Relaxed structures: Fm-3m TiN(100) on I-42m Cu2HgGeS4(110)

9 cells of TiN(100) on 2 of Cu2HgGeS4(110), with [01-3] along [1-11]; the film is strained by +3.5% and −2.9% in the plane and +0.1% along its normal. The learned potential PET-MAD placed the film on the substrate, for up to three pairs of terminations. DFT then relaxed up to 6 Å on each side of the interface, with the rest of the substrate held and the rest of the film rigid, and the same atoms of each slab alone.

The interface (24 Cu, 12 Ge, 12 Hg, 54 N, 48 S and 54 Ti atoms), relaxed in r2SCAN+rVV10:
204
Lattice="6.5057 0 0 2.7638 12.4618 0 0 0 50.4" pbc="T T F"
S 5.654 0.709 7.352
S 3.783 6.94 7.352
Cu 3.713 0.481 8.139
Cu 1.842 6.712 8.139
Ge 6.45 0.008 9.232
S 4.916 4.013 9.232
Ge 4.579 6.239 9.232
S 3.045 10.244 9.232
S 2.125 0.643 9.528
S 6.76 6.873 9.528
Hg 2.739 3.097 9.75
Hg 7.374 9.328 9.75
S 5.414 0.829 11.098
S 3.543 7.06 11.098
Cu 5.505 3.138 11.261
Cu 3.634 9.368 11.261
Cu 1.454 6.194 11.381
Cu 6.089 12.425 11.381
S 1.155 3.945 11.525
S 5.79 10.176 11.525
Hg 0 0 13.265
S 2.41 0.869 13.265
Ge 2.317 3.115 13.265
S 4.495 3.673 13.265
Hg 4.635 6.231 13.265
S 7.045 7.1 13.265
Ge 6.952 9.346 13.265
S 2.625 9.904 13.265
S 1.182 3.96 15.013
S 5.817 10.191 15.013
Cu 3.253 0 15.207
Cu 5.57 3.115 15.207
Cu 1.382 6.231 15.207
Cu 3.699 9.346 15.207
S 5.37 0.844 15.401
S 3.5 7.075 15.401
Ge 0 0 17.148
S 2.178 0.558 17.148
Hg 2.317 3.115 17.148
S 4.727 3.984 17.148
Ge 4.635 6.231 17.148
S 6.813 6.789 17.148
Hg 6.952 9.346 17.148
S 2.856 10.215 17.148
S 5.37 0.844 18.895
S 3.5 7.075 18.895
Cu 3.253 0 19.09
Cu 5.57 3.115 19.09
Cu 1.382 6.231 19.09
Cu 3.699 9.346 19.09
S 1.182 3.96 19.283
S 5.817 10.191 19.283
Hg 0 0 21.031
S 2.41 0.869 21.031
Ge 2.317 3.115 21.031
S 4.495 3.673 21.031
Hg 4.635 6.231 21.031
S 7.045 7.1 21.031
Ge 6.952 9.346 21.031
S 2.625 9.904 21.031
S 1.182 3.96 22.778
S 5.817 10.191 22.778
Cu 3.253 0 22.972
Cu 5.57 3.115 22.972
Cu 1.382 6.231 22.972
Cu 3.699 9.346 22.972
S 5.37 0.844 23.166
S 3.5 7.075 23.166
Ge 0 0 24.914
S 2.178 0.558 24.914
Hg 2.317 3.115 24.914
S 4.727 3.984 24.914
Ge 4.635 6.231 24.914
S 6.813 6.789 24.914
Hg 6.952 9.346 24.914
S 2.856 10.215 24.914
S 5.375 0.879 26.67
Cu 5.757 3.157 26.794
S 3.553 7.002 26.752
Cu 3.212 0.063 26.943
Cu 7.863 6.332 26.923
Cu 3.525 9.27 26.892
S 5.647 10.242 26.874
S 1.385 3.988 27.009
Hg 3.171 12.457 28.473
Ge 6.615 9.272 28.623
Ge 2.695 3.172 28.673
S 2.256 10.057 28.722
S 4.866 3.784 28.794
S 6.863 7.142 28.82
S 2.612 0.944 29.04
Hg 3.995 6.764 29.59
S 1.748 4.543 30.098
S 5.23 10.253 30.077
Cu 6.222 3.626 30.499
Cu 3.227 9.119 30.481
N 5.437 0.755 32.422
N 2.842 2.146 32.445
N 6.723 3.5 32.445
N 2.959 9.079 32.421
Ti 4.99 9.787 32.444
Ti 4.768 2.796 32.546
Ti 2.251 4.249 32.46
N 4.188 4.924 32.467
N 1.608 6.329 32.488
Ti 3.591 6.984 32.474
N 5.565 7.698 32.466
Ti 7.506 8.344 32.546
N 6.928 10.476 32.532
N 4.29 11.868 32.479
Ti 3.476 0.08 32.551
Ti 0.905 1.431 32.562
Ti 6.138 5.672 32.559
Ti 8.832 11.184 32.561
N 3.488 0.084 34.543
N 0.891 1.456 34.54
N 4.816 2.846 34.544
N 2.226 4.234 34.546
N 6.154 5.625 34.539
N 3.581 7.001 34.535
N 7.513 8.379 34.535
N 4.925 9.773 34.546
N 8.843 11.155 34.542
Ti 5.439 0.77 34.584
Ti 2.839 2.185 34.586
Ti 6.78 3.547 34.563
Ti 4.174 4.923 34.572
Ti 1.636 6.297 34.579
Ti 5.526 7.717 34.579
Ti 2.987 9.075 34.562
Ti 6.876 10.448 34.593
Ti 4.308 11.823 34.586
Ti 3.485 0.071 36.645
Ti 0.904 1.475 36.64
Ti 4.816 2.84 36.649
Ti 6.16 5.61 36.642
Ti 3.578 7.009 36.648
Ti 7.501 8.389 36.648
Ti 8.84 11.16 36.648
N 5.447 0.771 36.696
N 2.862 2.156 36.696
N 6.78 3.542 36.681
Ti 2.239 4.242 36.651
N 4.201 4.925 36.694
N 1.615 6.312 36.694
N 5.54 7.694 36.694
N 2.955 9.081 36.681
Ti 4.918 9.77 36.658
N 6.879 10.463 36.7
N 4.29 11.848 36.697
N 3.489 0.079 38.767
Ti 5.448 0.773 38.795
N 0.904 1.463 38.767
Ti 2.863 2.158 38.795
N 4.826 2.848 38.767
Ti 6.785 3.542 38.795
N 2.241 4.233 38.767
Ti 4.2 4.927 38.795
N 6.163 5.617 38.767
Ti 1.616 6.312 38.795
N 3.578 7.002 38.767
Ti 5.537 7.696 38.795
N 7.5 8.387 38.767
Ti 2.953 9.081 38.795
N 4.915 9.771 38.767
Ti 6.874 10.466 38.795
N 8.837 11.156 38.767
Ti 4.29 11.85 38.795
Ti 3.486 0.079 40.875
N 5.449 0.77 40.894
Ti 0.902 1.463 40.875
N 2.864 2.155 40.894
Ti 4.823 2.848 40.875
N 6.786 3.54 40.894
Ti 2.239 4.233 40.875
N 4.201 4.924 40.894
Ti 6.16 5.617 40.875
N 1.617 6.309 40.894
Ti 3.576 7.002 40.875
N 5.538 7.694 40.894
Ti 7.497 8.387 40.875
N 2.954 9.078 40.894
Ti 4.913 9.771 40.875
N 6.875 10.463 40.894
Ti 8.834 11.156 40.875
N 4.291 11.848 40.894
Ti 5.448 0.77 42.872
Ti 2.864 2.155 42.872
Ti 6.785 3.539 42.872
Ti 4.201 4.924 42.872
Ti 1.617 6.309 42.872
Ti 5.538 7.693 42.872
Ti 2.954 9.078 42.872
Ti 6.875 10.463 42.872
Ti 4.291 11.847 42.872
N 3.488 0.081 43.051
N 0.903 1.465 43.051
N 4.825 2.85 43.051
N 2.24 4.235 43.051
N 6.162 5.619 43.051
N 3.577 7.004 43.051
N 7.499 8.389 43.051
N 4.914 9.773 43.051
N 8.836 11.158 43.051

The strained slab of Fm-3m TiN(100) alone (54 N and 54 Ti atoms), relaxed in r2SCAN+rVV10:
108
Lattice="6.5057 0 0 2.7638 12.4618 0 0 0 24" pbc="T T F"
N 5.446 0.782 6.685
N 2.862 2.166 6.685
N 6.783 3.551 6.685
N 4.199 4.936 6.684
N 1.614 6.32 6.684
N 5.535 7.705 6.684
N 2.951 9.089 6.685
N 6.873 10.474 6.685
N 4.288 11.859 6.685
Ti 3.485 0.089 6.855
Ti 0.901 1.474 6.855
Ti 4.822 2.858 6.855
Ti 2.238 4.243 6.855
Ti 6.159 5.628 6.855
Ti 3.575 7.012 6.855
Ti 7.496 8.397 6.855
Ti 4.912 9.781 6.855
Ti 8.833 11.166 6.855
N 3.485 0.089 8.826
N 0.901 1.474 8.826
N 4.822 2.858 8.826
N 2.238 4.243 8.826
N 6.16 5.628 8.826
N 3.575 7.012 8.826
N 7.496 8.397 8.826
N 4.912 9.781 8.826
N 8.834 11.166 8.826
Ti 5.446 0.781 8.861
Ti 2.861 2.167 8.861
Ti 6.783 3.552 8.861
Ti 4.199 4.936 8.861
Ti 1.615 6.32 8.861
Ti 5.536 7.705 8.861
Ti 2.951 9.09 8.861
Ti 6.873 10.474 8.861
Ti 4.289 11.859 8.861
Ti 3.486 0.088 10.915
Ti 0.902 1.473 10.915
Ti 4.823 2.859 10.915
Ti 2.238 4.243 10.915
Ti 6.16 5.627 10.915
Ti 3.576 7.011 10.915
Ti 7.497 8.397 10.915
Ti 4.912 9.782 10.915
Ti 8.834 11.166 10.915
N 5.446 0.782 10.972
N 2.862 2.166 10.972
N 6.783 3.55 10.972
N 4.199 4.935 10.972
N 1.615 6.32 10.972
N 5.536 7.704 10.972
N 2.951 9.089 10.972
N 6.873 10.473 10.972
N 4.289 11.858 10.972
N 3.486 0.088 13.043
N 0.902 1.473 13.043
N 4.824 2.858 13.043
N 2.239 4.242 13.043
N 6.161 5.627 13.043
N 3.576 7.012 13.043
N 7.498 8.396 13.043
N 4.913 9.781 13.043
N 8.835 11.166 13.043
Ti 5.446 0.783 13.071
Ti 2.861 2.167 13.071
Ti 6.783 3.552 13.071
Ti 4.198 4.937 13.071
Ti 1.614 6.321 13.071
Ti 5.535 7.706 13.071
Ti 2.951 9.091 13.071
Ti 6.872 10.475 13.071
Ti 4.288 11.86 13.071
Ti 3.484 0.088 15.151
N 5.447 0.78 15.171
Ti 0.9 1.473 15.151
N 2.862 2.165 15.171
Ti 4.821 2.858 15.151
N 6.784 3.549 15.171
Ti 2.237 4.242 15.151
N 4.199 4.934 15.171
Ti 6.158 5.627 15.151
N 1.615 6.319 15.171
Ti 3.574 7.012 15.151
N 5.536 7.703 15.171
Ti 7.495 8.396 15.151
N 2.952 9.088 15.171
Ti 4.911 9.781 15.151
N 6.873 10.473 15.171
Ti 8.832 11.166 15.151
N 4.289 11.857 15.171
Ti 5.446 0.78 17.149
Ti 2.862 2.164 17.149
Ti 6.783 3.549 17.149
Ti 4.199 4.934 17.149
Ti 1.615 6.318 17.149
Ti 5.536 7.703 17.149
Ti 2.952 9.088 17.149
Ti 6.873 10.472 17.149
Ti 4.289 11.857 17.149
N 3.486 0.09 17.328
N 0.901 1.475 17.328
N 4.823 2.86 17.328
N 2.238 4.244 17.328
N 6.16 5.629 17.328
N 3.575 7.014 17.328
N 7.497 8.398 17.328
N 4.912 9.783 17.328
N 8.834 11.168 17.328
